Relaxed structures: CuSn with Pt on 4 of 10 Cu sites and In on 2 of 10 Sn sites

The cell and atoms relaxed within their starting symmetry. The learned potential PET-MAD chose the sites of any additives.

The crystal (Cu6In2Pt4Sn8), relaxed in r2SCAN:
{"group": "C2/c", "cell": {"a": 16.322, "b": 7.076, "c": 6.678, "beta": 90.79}, "sites": [["Cu", "4c", 0.25, 0.25, 0], ["Cu", "8f", 0.0469, 0.2551, 0.6054], ["In", "4e", 0, 0.088, 0.25], ["Pt", "8f", 0.1523, 0.2532, 0.306], ["Sn", "8f", 0.0999, 0.4105, 0.9527], ["Sn", "8f", 0.1954, 0.0905, 0.6599]]}
